Relaxed crystal structures

ArCo12Al38 (Cm), no spin, relaxed in r2SCAN:
{"group": "Cm", "cell": {"a": 15.059, "b": 8.285, "c": 12.206, "beta": 107.66}, "sites": [["Co", "2a", 0.081, 0, 0.3804], ["Co", "2a", 0.9115, 0, 0.6144], ["Co", "2a", 0.0856, 0, 0.9839], ["Co", "2a", 0.9037, 0, 0.0113], ["Co", "2a", 0.3922, 0, 0.6185], ["Co", "2a", 0.5892, 0, 0.3729], ["Co", "2a", 0.391, 0, 0.9805], ["Co", "2a", 0.5878, 0, 0.0137], ["Co", "4b", 0.171, 0.228, 0.7197], ["Co", "4b", 0.8114, 0.1626, 0.2769], ["Al", "4b", -0.0088, 0.2496, -0.0064], ["Al", "2a", 0.0687, 0, 0.1712], ["Al", "2a", 0.9296, 0, 0.8231], ["Al", "2a", 0.0809, 0, 0.584], ["Al", "2a", 0.9273, 0, 0.4227], ["Al", "2a", 0.2353, 0, 0.5121], ["Al", "2a", 0.7589, 0, 0.4511], ["Al", "2a", 0.0925, 0, 0.7907], ["Al", "2a", 0.9168, 0, 0.2136], ["Al", "2a", 0.2388, 0, 0.9808], ["Al", "2a", 0.7547, 0, 0.049], ["Al", "2a", 0.28, 0, 0.7626], ["Al", "2a", 0.6768, 0, 0.2221], ["Ar", "2a", 0.3107, 0, 0.2714], ["Al", "2a", 0.6578, 0, 0.7117], ["Al", "2a", 0.4929, 0, 0.4999], ["Al", "2a", 0.4647, 0, 0.8253], ["Al", "2a", 0.5017, 0, 0.168], ["Al", "4b", -0.0001, 0.2627, 0.6704], ["Al", "4b", 0.984, 0.2652, 0.3302], ["Al", "4b", 0.1235, 0.2929, 0.8876], ["Al", "4b", 0.8622, 0.2714, 0.1073], ["Al", "4b", 0.1337, 0.2874, 0.5209], ["Al", "4b", 0.8583, 0.2717, 0.4745], ["Al", "4b", 0.1693, 0.229, 0.33], ["Al", "4b", 0.8156, 0.2192, 0.6645], ["Al", "4b", 0.1761, 0.2302, 0.1085], ["Al", "4b", 0.8072, 0.2169, 0.8846]]}

HeCo12Al38 (Cm), no spin, relaxed in r2SCAN:
{"group": "Cm", "cell": {"a": 15.052, "b": 8.203, "c": 12.167, "beta": 107.71}, "sites": [["Co", "2a", 0.081, 0, 0.3804], ["Co", "2a", 0.913, 0, 0.6149], ["Co", "2a", 0.0866, 0, 0.9835], ["Co", "2a", 0.9048, 0, 0.0114], ["Co", "2a", 0.3936, 0, 0.6187], ["Co", "2a", 0.5917, 0, 0.372], ["Co", "2a", 0.3928, 0, 0.9807], ["Co", "2a", 0.5899, 0, 0.0144], ["Co", "4b", 0.1726, 0.2262, 0.7194], ["Co", "4b", 0.8126, 0.1684, 0.2758], ["Al", "4b", -0.0064, 0.2497, -0.0026], ["Al", "2a", 0.0685, 0, 0.1712], ["Al", "2a", 0.9303, 0, 0.8234], ["Al", "2a", 0.0803, 0, 0.583], ["Al", "2a", 0.927, 0, 0.4223], ["Al", "2a", 0.2355, 0, 0.5145], ["Al", "2a", 0.7607, 0, 0.4527], ["Al", "2a", 0.0917, 0, 0.7894], ["Al", "2a", 0.9171, 0, 0.2132], ["Al", "2a", 0.2394, 0, 0.9774], ["Al", "2a", 0.756, 0, 0.049], ["Al", "2a", 0.2833, 0, 0.763], ["Al", "2a", 0.6792, 0, 0.2227], ["He", "2a", 0.3181, 0, 0.2678], ["Al", "2a", 0.6616, 0, 0.7125], ["Al", "2a", 0.4951, 0, 0.4991], ["Al", "2a", 0.4674, 0, 0.826], ["Al", "2a", 0.5046, 0, 0.1682], ["Al", "4b", 0.0011, 0.2636, 0.6682], ["Al", "4b", 0.983, 0.2694, 0.3293], ["Al", "4b", 0.1251, 0.2915, 0.8888], ["Al", "4b", 0.8621, 0.2792, 0.1106], ["Al", "4b", 0.1344, 0.2858, 0.519], ["Al", "4b", 0.8578, 0.2815, 0.4682], ["Al", "4b", 0.1737, 0.2221, 0.3296], ["Al", "4b", 0.8167, 0.2196, 0.662], ["Al", "4b", 0.1808, 0.2224, 0.1116], ["Al", "4b", 0.8091, 0.2176, 0.8857]]}

Co6Al19 (C2/m), relaxed in revTPSS:
{"group": "C2/m", "cell": {"a": 15.022, "b": 8.04, "c": 12.331, "beta": 108.29}, "sites": [["Co", "4i", 0.0803, 0, 0.3802], ["Co", "4i", 0.0906, 0, 0.9842], ["Co", "4i", 0.3912, 0, 0.6316], ["Co", "4i", 0.4002, 0, 0.9831], ["Co", "8j", 0.1752, 0.2224, 0.7197], ["Al", "4g", 0, 0.2495, 0], ["Al", "4i", 0.0664, 0, 0.1735], ["Al", "4i", 0.0777, 0, 0.5796], ["Al", "4i", 0.09, 0, 0.785], ["Al", "4i", 0.2332, 0, 0.5207], ["Al", "4i", 0.2432, 0, 0.9746], ["Al", "4i", 0.2892, 0, 0.7634], ["Al", "4i", 0.3187, 0, 0.2712], ["Al", "4i", 0.4734, 0, 0.8314], ["Al", "8j", 0.0079, 0.28, 0.6695], ["Al", "8j", 0.1293, 0.2858, 0.89], ["Al", "8j", 0.1269, 0.3069, 0.5237], ["Al", "8j", 0.1781, 0.2227, 0.3363], ["Al", "8j", 0.1849, 0.2222, 0.1136]]}
